Relaxed crystal structures

Al2Ge3O9 (P-1), relaxed in r2SCAN:
{"group": "P-1", "cell": {"a": 5.269, "b": 6.814, "c": 8.116, "alpha": 110.13, "beta": 74.17, "gamma": 108.41}, "sites": [["Ge", "1a", 0, 0, 0], ["Ge", "1c", 0, 0.5, 0], ["Ge", "2i", 0.343, 0.3442, 0.2205], ["Ge", "2i", 0.353, 0.849, 0.2111], ["Al", "2i", 0.7268, 0.6783, 0.4285], ["Al", "2i", 0.7202, 0.1773, 0.4225], ["O", "2i", 0.0719, 0.3076, 0.4187], ["O", "2i", 0.7158, -0.0126, 0.2005], ["O", "2i", 0.3691, 0.6477, 0.9803], ["O", "2i", 0.0117, 0.3113, 0.7691], ["O", "2i", 0.6917, -0.0246, 0.5451], ["O", "2i", 0.5876, 0.3699, 0.3647], ["O", "2i", 0.2628, 0.0395, 0.1318], ["O", "2i", 0.9128, 0.6977, 0.9178], ["O", "2i", 0.5795, 0.3473, 0.6795]]}

La2Ti3O9 (P-3c1), relaxed in r2SCAN:
{"group": "P-3c1", "cell": {"a": 5.484, "c": 13.403}, "sites": [["La", "4d", "1/3", "2/3", 0.9137], ["Ti", "2b", 0, 0, 0], ["Ti", "4d", "1/3", "2/3", 0.672], ["O", "6f", 0.5325, 0, 0.25], ["O", "12g", 0.2243, 0.3459, 0.5765]]}

Ac2Ti3O9 (P-3m1), relaxed in r2SCAN:
{"group": "P-3m1", "cell": {"a": 5.53, "c": 6.818}, "sites": [["Ac", "2d", "1/3", "2/3", 0.1774], ["Ti", "1a", 0, 0, 0], ["Ti", "2d", "1/3", "2/3", 0.6576], ["O", "3f", 0.5, 0, 0.5], ["O", "6i", 0.172, 0.828, 0.8445]]}

La2Mn3O9 (P-3c1), relaxed in r2SCAN:
{"group": "P-3c1", "cell": {"a": 5.314, "c": 13.037}, "sites": [["La", "4d", "1/3", "2/3", 0.9098], ["Mn", "2b", 0, 0, 0], ["Mn", "4d", "1/3", "2/3", 0.6706], ["O", "6f", 0.5351, 0, 0.25], ["O", "12g", 0.2028, 0.3451, 0.5774]]}

Pr2Ti3O9 (P-3c1), relaxed in r2SCAN:
{"group": "P-3c1", "cell": {"a": 5.474, "c": 13.304}, "sites": [["Pr", "4d", "1/3", "2/3", 0.9145], ["Ti", "2b", 0, 0, 0], ["Ti", "4d", "1/3", "2/3", 0.6721], ["O", "6f", 0.5388, 0, 0.25], ["O", "12g", 0.2318, 0.347, 0.576]]}

Sm2Ti3O9 (P-3c1), relaxed in r2SCAN:
{"group": "P-3c1", "cell": {"a": 5.438, "c": 13.142}, "sites": [["Sm", "4d", "1/3", "2/3", 0.9173], ["Ti", "2b", 0, 0, 0], ["Ti", "4d", "1/3", "2/3", 0.6728], ["O", "6f", 0.5506, 0, 0.25], ["O", "12g", 0.2476, 0.3489, 0.575]]}

La2Hf3O9 (P-3c1), relaxed in r2SCAN:
{"group": "P-3c1", "cell": {"a": 5.773, "c": 13.949}, "sites": [["La", "4d", "1/3", "2/3", 0.9171], ["Hf", "2b", 0, 0, 0], ["Hf", "4d", "1/3", "2/3", 0.6716], ["O", "6f", 0.5482, 0, 0.25], ["O", "12g", 0.2593, 0.352, 0.5729]]}

Pr2Ti3O9 (C2), relaxed in r2SCAN:
{"group": "C2", "cell": {"a": 16.346, "b": 5.436, "c": 9.502, "beta": 124.88}, "sites": [["Pr", "2a", 0, 0, 0], ["Pr", "2b", 0, 0.4945, 0.5], ["Pr", "4c", 0.1671, 0.9988, 0.5008], ["Ti", "4c", 0.0828, 0.4981, 0.2443], ["Ti", "4c", 0.0906, 0.9948, 0.7598], ["Ti", "4c", 0.2474, 0.9996, 0.2321], ["O", "2a", 0, 0.5247, 0], ["O", "2b", 0, 0.0434, 0.5], ["O", "4c", 0.0105, 0.2154, 0.2478], ["O", "4c", 0.0103, 0.7347, 0.2907], ["O", "4c", 0.1545, 0.9808, 0.9959], ["O", "4c", 0.1535, 0.7464, 0.7105], ["O", "4c", 0.1632, 0.2484, 0.7381], ["O", "4c", 0.1583, 0.7837, 0.2572], ["O", "4c", 0.1729, 0.2637, 0.2535], ["O", "4c", 0.1735, 0.475, 0.5003]]}

Pr2Ti3O9 (Pnma), relaxed in r2SCAN:
{"group": "Pbnm", "cell": {"a": 16.353, "b": 5.516, "c": 7.677}, "sites": [["Pr", "4c", 0.3314, 0.0217, 0.25], ["Pr", "4c", 0.6654, 0.0144, 0.25], ["Ti", "4b", 0, 0.5, 0], ["Ti", "8d", 0.3442, 0.5051, 0.0005], ["O", "4c", 0.0172, 0.4826, 0.25], ["O", "4c", 0.3451, 0.4867, 0.25], ["O", "4c", 0.6876, 0.5102, 0.25], ["O", "8d", 0.2411, 0.2628, 0.0282], ["O", "8d", 0.5807, 0.2585, 0.0362], ["O", "8d", 0.9024, 0.2943, 0.0173]]}

Pr2Ti3O9 (Imma), relaxed in r2SCAN:
{"group": "Imma", "cell": {"a": 7.641, "b": 16.366, "c": 5.544}, "sites": [["Pr", "8h", 0, 0.0833, 0.2503], ["Ti", "4c", 0.25, 0.25, 0.25], ["Ti", "8g", 0.25, 0.5921, 0.25], ["O", "4e", 0, 0.25, 0.2101], ["O", "8f", 0.2881, 0, 0], ["O", "8h", 0, 0.0735, 0.8132], ["O", "16j", 0.2271, 0.1599, 0.4829]]}
